Relaxed structures: amorphous Y73Hf14Ta13 oxide

A learned potential made each cell by melting and quenching, and DFT then relaxed it at 0 K.

A cell of the glass, with its volume free (Hf5O63Ta5Y27), relaxed in r2SCAN+rVV10:
100
Lattice="11.333 0 0 0 11.333 0 0 0 11.333" pbc="T T T"
O 0.742 1.619 0.136
Ta 5.988 7.485 0.145
O 10.076 9.886 0.236
Y 2.882 0.874 0.402
O 1.625 10.256 0.409
Y 6.629 2.269 0.54
Y 3.768 4.737 0.729
Hf 0.898 6.395 0.663
Hf 8.73 5.245 0.879
O 10.194 6.727 0.993
Y 8.224 10.486 1.13
O 10.086 3.742 1.152
O 2.801 2.797 1.448
Hf 0.727 3.215 1.358
O 7.191 4.076 1.439
O 7.243 6.702 1.425
O 4.753 7.968 1.438
O 1.673 4.997 1.924
Y 0.192 9.471 1.888
O 8.271 1.252 2.091
O 5.319 1.412 2.079
Y 4.632 10.028 2.248
O 0.986 7.501 2.45
O 2.983 0.204 2.667
O 4.443 4.746 2.75
O 9.468 9.027 2.824
O 6.703 10.319 2.754
O 8.883 5.261 3.04
Y 9.388 3.075 3.191
Y 6.507 5.371 3.175
O 0.291 2.73 3.256
Y 10.145 6.933 3.44
Hf 6.749 1.066 3.539
Y 3.676 2.444 3.534
O 0.667 10.338 3.778
Y 2.167 5.955 3.909
O 7.308 2.98 3.999
O 3.859 9.643 4.341
O 6.529 7.417 4.357
Y 7.976 9.318 4.373
Ta 2.316 10.839 4.393
O 5.168 1.348 4.798
O 0.202 5.92 4.831
O 2.747 4.036 5.023
O 7.599 0.04 5.051
O 2.348 1.249 5.111
O 6.205 5.133 5.424
O 8.87 7.065 5.385
O 9.794 3.575 5.492
O 3.255 6.785 5.535
Y 0.752 3.062 5.623
Y 7.664 3.521 6.057
Ta 7 6.882 6.13
O 9.82 9.485 6.172
O 2.084 10.039 6.224
O 7 8.946 6.369
Y 4.199 5.109 6.463
Y 6.018 0.372 6.601
Y 10.205 5.69 6.622
Y 3.92 8.562 6.6
O 5.424 6.925 7.222
O 0.977 1.796 7.327
O 7.306 1.943 7.323
O 7.984 5.366 7.36
Y 0.492 9.074 7.481
Y 2.627 0.464 7.593
O 4.467 1.793 7.601
O 0.372 4.474 7.647
Ta 8.577 9.416 7.57
O 4.598 10.396 7.817
O 5.564 4.156 8.148
O 10.969 7.14 8.08
O 2.429 7.892 8.177
O 7.472 10.823 8.247
O 2.972 4.406 8.448
O 8.181 7.817 8.401
O 10.053 9.76 8.841
Y 1.412 6.081 8.91
Ta 4.159 3.035 8.963
O 1.558 10.382 8.953
Y 8.303 1.424 9.113
Y 0.649 2.872 9.186
Hf 7.064 5.048 9.239
O 10.351 1.491 9.371
O 2.694 1.805 9.548
Y 5.851 10.207 9.759
O 7.625 3.341 9.994
O 4.952 8.271 10.004
Y 9.688 7.901 10.205
O 8.552 5.949 10.303
Y 2.758 8.812 10.317
Y 0.009 11.105 10.295
O 0.589 7.785 10.504
O 5.712 5.732 10.668
O 7.261 0.42 10.816
O 4.769 3.013 10.769
O 0.81 4.637 10.769
O 2.754 6.568 11.128
O 7.292 8.896 11.1
O 4.35 10.61 11.317

A cell of the glass, with its volume free (Hf5O63Ta5Y27), relaxed in r2SCAN+rVV10:
100
Lattice="11.195 0 0 0 11.195 0 0 0 11.195" pbc="T T T"
O 5.73 3.475 0.01
O 10.438 5.81 0.133
O 6.182 0.046 0.219
O 3.141 2.14 0.298
O 3.365 5.432 0.253
Y 3.926 0.125 0.442
Hf 1.267 6.186 0.407
O 9.36 10.383 0.445
O 2.362 7.889 0.477
O 1.138 4.106 0.816
Y 7.36 4.731 0.751
O 8.721 2.981 0.921
Y 4.494 7.277 0.921
Y 7.439 9.945 1.431
Y 9.997 0.931 1.524
Y 4.008 3.724 1.55
O -0.001 7.805 1.511
Y 10.331 4.213 1.858
Y 1.619 9.392 2.099
O 6.036 8.302 2.248
O 8.802 5.806 2.285
O 5.866 5.369 2.446
O 3.599 10.523 2.574
O 0.271 11.004 2.692
O 3.38 7.821 2.813
O 8.755 8.544 3.009
O 8.384 0.212 3.062
O 5.152 2.57 3.122
Ta 10.343 7.324 3.267
O 10.157 2.478 3.365
O 3.068 4.679 3.438
O 0.123 5.609 3.386
Y 7.287 6.812 3.486
Hf 4.801 9.054 3.682
O 2.177 1.778 3.836
O 5.889 10.704 3.861
O 0.606 8.19 4.069
Y 4.225 0.967 4.173
Y 8.21 2.003 4.369
Y 5.272 4.356 4.437
Y 2.505 6.767 4.483
Y 0.272 0.898 4.575
Y 7.807 9.919 4.744
Hf 2.248 3.487 4.846
O 9.293 6.77 4.831
O 6.327 8.262 4.979
O 7.278 3.882 5.22
O 3.526 8.823 5.296
O 4.441 6.128 5.384
Y 10.572 5.135 5.631
O 3.92 3.006 5.762
O 1.639 5.24 5.785
O 0.614 2.865 5.873
O 7.234 0.59 6.004
O 9.648 1.297 5.978
O 0.882 10.385 5.991
O 3.533 0.33 6.231
O 8.981 9.776 6.648
Ta 2.58 9.899 6.662
Y 5.112 7.492 6.927
O 9.547 4.233 7.279
O 11.003 6.445 7.275
O 1.849 8.117 7.263
Ta 8.497 0.317 7.425
Y 7.418 3.993 7.448
Y 10.771 8.592 7.39
Y 10.744 2.405 7.735
Y 3.765 1.928 7.864
Y 1.932 5.628 7.929
O 4.255 9.371 7.887
O 6.382 5.907 7.978
O 10.346 0.239 8.441
O 8.386 2.097 8.372
O 5.678 3.027 8.41
O 6.575 8.407 8.418
O 2.106 10.455 8.489
O 3.756 6.629 8.595
O 1.554 1.562 8.776
O 7.305 11.001 8.833
O 2.998 3.77 8.951
O 0.45 3.973 9.046
O 9.179 7.521 8.987
Y 10.149 5.498 9.149
Hf 5.583 9.99 9.274
O 4.679 0.623 9.383
Y 4.821 4.853 9.534
Ta 7.337 7.032 9.488
Y 2.556 8.461 9.518
O 0.138 9.243 9.506
O 8.046 5.135 9.739
O 1.119 6.622 9.708
Ta 0.702 11.163 9.668
Y 6.692 1.781 10.023
Hf 1.618 2.943 10.395
O 4.491 9.147 10.721
O 6.008 6.33 10.767
O 0.175 1.478 10.881
O 7.69 8.237 11.015
Y 9.896 8.403 10.973
O 1.836 10.527 11.16

A cell of the glass, with its volume free (Hf5O63Ta5Y27), relaxed in r2SCAN+rVV10:
100
Lattice="11.1828 0 0 0 11.1828 0 0 0 11.1828" pbc="T T T"
O 5.327 7.51 0.227
Y 10.598 8.493 0.49
O 6.394 10.146 0.469
O 3.571 10.35 0.703
O 4.462 4.013 0.766
O 7.913 4.016 0.928
O 2.828 6.423 0.937
Ta 3.003 2.689 1.006
O 8.215 1.072 1.103
O 1.251 1.293 1.1
O 0.022 6.438 1.268
Y 6.44 2.438 1.369
Y 10.245 1.894 1.457
O 1.366 8.782 1.484
Hf 8.325 10.277 1.509
O 10.299 10.575 1.595
O 4.446 1.501 1.731
O 8.775 8.229 1.786
Y 9.29 5.516 1.851
Y 4.898 9.1 1.986
O 10.543 3.831 2.447
Y 1.13 10.761 2.481
O 2.431 2.731 2.776
Y 1.808 6.952 2.829
O 6.212 7.952 3.201
O 5.208 10.876 3.37
O 6.775 1.974 3.54
O 10.875 1.259 3.622
O 3.447 8.407 3.569
O 8.091 10.433 3.592
O 8.108 5.575 3.673
Hf 3.944 1.522 3.812
Y 8.181 7.972 3.904
O 2.541 0.169 4.009
O 4.543 3.491 3.98
O 2.155 5.057 4.128
Y 0.628 3.207 4.159
Y 6.497 4.244 4.178
O 10.237 6.898 4.192
Ta 6.628 0.261 4.527
O 0.259 9.695 4.467
Y 5.046 7.804 4.982
Y 9.874 0.129 5.218
O 1.579 7.46 5.168
O 4.977 5.672 5.325
O 2.608 2.621 5.437
Ta 3.411 4.42 5.413
Ta 11.01 8.028 5.507
Y 2.347 9.742 5.457
O 5.152 1.093 5.588
O 6.281 9.706 5.726
Y 9.147 5.263 5.776
O 9.271 9.102 5.802
O 7.867 0.895 5.876
O 10.452 3.538 5.938
O 7.313 7.117 5.868
O 7.29 4.016 6.084
O 3.705 8.366 6.691
O 2.52 5.141 6.909
O 10.684 6.614 6.908
O 4.744 3.59 7.008
O 2.938 11.058 7.031
Hf 7.62 8.799 7.092
O 0.778 8.957 7.078
Y 6.497 2.189 7.176
O 10.279 0.46 7.393
Y 6.123 5.634 7.395
Y 3.193 1.955 7.521
Y 2.096 7.086 7.553
Y 4.854 10.155 7.571
Y 10.399 2.689 8.034
O 8.332 5.484 7.953
O 6.238 7.8 8.199
O 1.272 2.265 8.388
O 9.04 8.335 8.457
Y 10.66 9.849 8.519
O 7.173 10.317 8.45
O 4.991 0.933 8.566
O 8.087 2.568 8.7
Hf 9.862 6.499 8.845
O 10.456 4.662 9.53
O 5.901 5.156 9.597
O 3.057 6.567 9.557
O 4.346 9.737 9.62
O 0.37 7.415 9.674
Y 8.145 0.662 9.902
Y 7.945 4.421 9.973
O 0.963 10.037 10.084
Y 1.146 1.05 10.158
Y 7.113 8.354 10.201
O 10.208 1.545 10.273
O 3.345 1.482 10.523
Ta 4.753 0.172 10.601
O 8.673 6.597 10.57
O 6.204 1.448 10.685
Y 2.604 8.701 10.747
O 8.925 9.807 10.671
Y 1.105 5.54 10.79
Hf 4.444 5.841 10.885
O 1.804 3.576 11.04

A cell of the glass, with its volume free (Hf6O64Ta4Y28), relaxed in r2SCAN+rVV10:
102
Lattice="11.1423 0 0 0 11.1423 0 0 0 11.1423" pbc="T T T"
Y 3.961 2.301 0.149
Hf 1.356 5.249 0.209
O 7.285 1.016 0.412
O 6.087 9.483 0.416
O 5.514 6.258 0.467
Y 6.897 4.44 0.696
O 8.41 6.318 0.806
O 0.053 3.788 0.97
O 11.099 6.555 1.038
O 2.45 9.768 0.963
O 10.518 0.728 1.388
O 11.093 9.262 1.394
Y 6.867 7.666 1.684
O 4.903 3.568 1.826
O 8.543 9.242 1.781
Hf 9.795 5.144 1.913
O 4.546 0.869 1.977
Y 6.542 10.972 1.973
O 8.677 3.391 2.129
Y 1.701 7.898 2.132
O 2.198 5.431 2.168
O 4.289 7.952 2.158
O 2.404 2.225 2.312
Y 4.373 5.693 2.407
Ta 10.014 10.384 2.583
Y 2.587 11.097 2.664
Y 0.303 2.389 2.878
O 6.612 5.416 2.868
O 8.451 0.226 3.219
Ta 4.224 2.447 3.293
O 9.166 6.453 3.45
O 0.466 0.134 3.598
O 10.93 4.569 3.567
O 6.68 7.799 3.875
O 2.378 9.33 3.874
O 0.809 7.007 4.004
O 5.906 2.115 4.108
Y 8.057 2.301 4.078
O 5.84 10.267 4.119
Hf 1.767 5.203 4.19
O 3.685 4.046 4.27
O 3.47 6.559 4.305
Y 4.439 8.566 4.269
O 10.013 9.289 4.32
Ta 7.45 5.978 4.5
O 3.461 1.194 4.62
O 1.194 3.24 4.901
O 8.492 4.331 5.036
Hf 10.282 7.292 5.038
O 9.952 2.04 5.073
Y 7.832 9.619 5.068
Y 0.965 10.141 5.592
Hf 10.481 3.872 5.656
O 8.324 7.34 5.737
Y 5.435 0.524 5.777
O 7.62 0.713 5.84
O 6.218 5.667 5.851
Y 2.951 3.046 6.321
O 1.976 5.252 6.274
Y 4.111 5.988 6.33
O 10.485 5.789 6.422
O 5.137 8.043 6.371
O 0.067 8.297 6.619
O 2.972 9.966 6.658
O 4.663 1.939 7.132
O 10.633 10.742 7.16
Y 9.306 1.267 7.29
O 7.998 9.374 7.306
O 1.84 1.872 7.648
O 10.243 3.295 7.604
Y 7.073 7.229 7.671
O 4.218 4.444 7.84
Y 0.926 6.662 7.874
O 3.022 7.189 7.906
Ta 4.091 8.868 7.855
O 5.342 10.392 7.854
Hf 9.813 9.187 8.214
O 7.142 5.146 8.379
Y 3.426 0.576 8.519
Y 6.054 3.067 8.474
O 7.759 1.588 8.774
Y 9.241 4.972 8.82
O 9.18 7.224 8.801
O 5.279 7.771 9.104
Y 0.91 2.757 9.322
O 3.166 9.658 9.392
O 0.387 5.184 9.478
O 0.2 8.734 9.577
O 10.652 1.196 9.708
Y 6.828 10.912 9.662
O 5.053 1.217 9.771
Y 4.289 5.594 9.765
O 8.923 9.881 9.908
O 2.225 1.169 10.343
O 5.428 3.812 10.37
O 2.661 3.98 10.487
O 8.656 3.935 10.573
Y 0.802 10.619 10.687
O 2.7 6.784 11.029
Y 9.152 1.923 11.127
Y 9.707 8.069 11.137
Y 4.118 8.592 11.134

A cell of the glass, with its volume free (Hf5O63Ta5Y27), relaxed in r2SCAN+rVV10:
100
Lattice="11.1211 0 0 0 11.1211 0 0 0 11.1211" pbc="T T T"
O 4.182 2.669 0.16
Y 5.168 0.522 0.295
Hf 5.099 6.267 0.293
Y 8.46 0.946 0.422
Ta 1.17 0.77 0.469
Y 1.862 6.728 0.534
O 9.424 5.646 0.842
O 3.764 7.668 0.849
O 6.996 10.511 1.098
O 10.484 0.36 1.152
Y 11.024 3.796 1.195
Y 7.619 4.001 1.183
O 6.746 2.04 1.491
O 6.493 7.222 1.477
Ta 3.442 3.676 1.58
O 1.841 2.311 1.867
O 4.991 4.923 1.89
O 1.936 4.988 2.047
O 8.871 8.596 2.036
O 1.639 10.724 2.071
Y 10.808 9.553 2.198
O 9.338 2.825 2.3
Y 3.259 9.149 2.393
O 4.61 10.989 2.388
O 1.246 7.744 2.531
Y 6.831 9.22 2.817
O 4.173 2.712 3.027
Y 9.006 6.681 3.073
O 7.777 4.888 3.253
Y 6.067 1.387 3.437
O 10.547 5.014 3.36
Y 2.807 0.96 3.539
Y 5.544 6.192 3.637
O 4.914 8.364 3.592
Ta 9.293 3.61 4.047
Hf 1.467 6.263 4.079
O 10.453 10.363 4.174
O 3.356 5.894 4.449
O 7.286 7.655 4.393
O 2.819 9.95 4.384
O 7.139 10.672 4.41
O 7.752 2.338 4.549
O 10.476 2.292 4.789
O 4.621 0.817 4.987
O 9.64 7.304 5.249
Y 9.003 0.502 5.287
O 5.7 4.938 5.349
O 1.31 7.744 5.428
Y 4.771 9.683 5.382
Y 0.982 9.929 5.488
O 0.774 5.139 5.581
O 1.946 1.044 5.71
O 8.951 4.334 5.868
Y 1.058 3.059 6.013
Ta 8.099 8.217 6.065
O 3.31 3.412 6.186
Y 6.938 3.495 6.329
Hf 4.028 5.374 6.459
O 4.041 7.482 6.648
Hf 3.828 1.499 6.726
Y 10.207 5.813 6.845
O 9.18 9.64 6.781
O 6.51 9.201 6.876
O 7.913 6.775 7.232
O 8.651 1.349 7.314
O 3.997 10.57 7.329
O 5.718 1.905 7.364
Y 1.893 7.52 7.598
O 0.97 9.71 7.624
O 0.252 3.494 7.918
O 2.556 5.452 7.928
O 5.444 5.084 7.968
Y 7.042 0.128 8.286
O 7.465 3.749 8.41
Y 4.905 8.505 8.411
O 10.962 7.201 8.474
O 3.182 1.989 8.632
Y 9.446 2.893 8.768
Hf 7.258 5.727 8.908
O 9.351 5.186 8.96
Y 10.359 9.399 8.953
Y 2.487 10.665 8.979
O 2.911 8.517 9.24
Y 5.418 3.124 9.321
Y 1.972 3.839 9.314
O 5.96 7.2 9.782
O 8.561 7.43 9.805
O 5.7 10.036 9.787
O 8.578 10.427 9.814
O 6.673 1.473 9.97
O 0.545 10.903 10.032
Ta 10.131 6.425 10.316
O 6.45 4.804 10.612
O 0.566 5.222 10.563
O 0.82 2.463 10.709
O 9.137 2.953 10.894
O 3.39 5.102 10.915
Y 7.29 8.825 10.854
O 2.945 0.175 11.033
O 11.08 7.96 11.019

A cell of the glass, with its volume free (Hf5O63Ta5Y27), relaxed in r2SCAN+rVV10:
100
Lattice="11.1948 0 0 0 11.1948 0 0 0 11.1948" pbc="T T T"
Y 9.032 10.035 0.15
O 0.572 2.148 0.197
O 8.983 5.86 0.219
Hf 6.176 8.107 0.54
O 3.588 0.19 0.577
Y 3.981 4.972 0.846
O 0.977 6.917 1.2
O 4.469 9.025 1.159
Ta 10.301 6.732 1.411
O 7.065 9.675 1.51
O 3.356 3.056 1.585
O 10.915 4.792 1.553
Y 8.102 1.924 1.675
O 9.375 0.245 1.811
Y 1.943 1.432 1.753
O 5.997 1.41 1.758
O 6.02 4.317 1.879
O 7.08 7.014 1.949
O 9.89 8.624 2.03
Y 2.528 8.354 2.131
O 3.604 6.387 2.489
Y 5.266 10.643 2.506
O 1.54 10.377 2.633
O 8.634 3.47 3.068
Y 4.866 2.782 3.164
O 9.642 6.299 3.24
Y 7.945 8.598 3.331
Y 10.585 10.437 3.257
Y 7.383 5.316 3.414
O 3.578 0.928 3.47
O 0.43 1.657 3.54
Y 10.757 3.827 3.5
O 3.918 9.405 3.784
O 1.554 4.594 4.021
O 1.715 7.684 4.194
O 6.656 10.214 4.235
Hf 2.966 5.959 4.308
Hf 2.513 10.694 4.459
O 4.153 4.27 4.815
O 6.924 7.358 4.755
O 9.603 8.913 4.847
O 6.003 2.143 4.923
Y 10.897 7.108 4.998
O 9.481 0.613 5.073
O 0.567 10.51 5.127
Y 5.32 8.832 5.529
Ta 0.037 1.196 5.584
O 6.985 4.802 5.559
Y 7.248 0.583 5.776
O 2.143 1.153 5.842
O 0.057 3.112 5.782
Y 2.405 3.343 5.815
O 3.901 7.089 5.79
O 9.74 5.705 6.142
O 1.571 6.004 6.239
O 3.016 9.632 6.282
Hf 5.853 3.464 6.442
Y 7.727 6.553 6.657
Ta 2.288 7.813 6.687
O 5.531 10.716 6.785
O 0.477 8.304 6.869
Y 10.032 9.802 6.873
O 4.087 2.533 7.214
O 11.039 0.645 7.377
O 7.16 2.343 7.435
Y 10.999 4.574 7.492
O 6.13 7.994 7.474
Y 3.64 0.367 7.565
O 8.232 10.884 7.578
O 4.831 4.806 7.834
O 9.07 8.03 7.848
O 1.886 3.853 7.902
O 2.796 7.56 8.469
Y 6.583 9.91 8.692
Y 4.936 6.773 8.799
O 10.439 2.879 8.866
Ta 3.527 3.725 8.899
O 7.568 5.788 8.944
Y 8.625 1.465 8.974
O 2.287 10.611 9.175
Y 0.723 1.125 9.45
O 10.802 5.741 9.369
O 4.824 11.137 9.377
O 3.085 2.023 9.587
Hf 9.066 7.06 9.553
O 10.13 0.017 9.906
O 4.968 8.725 9.925
O 2.875 5.218 10.063
Y 1.277 7.071 10.121
O 5.13 3.622 10.281
O 7.668 8.439 10.315
O 7.291 0.354 10.357
Ta 3.546 9.954 10.484
Y 5.205 1.509 10.833
Y 10.453 3.854 10.845
O 10.405 7.985 10.791
Y 7.033 4.762 10.92
O 5.451 6.322 10.937
O 8.393 2.985 10.951
O 2.201 8.768 11.093
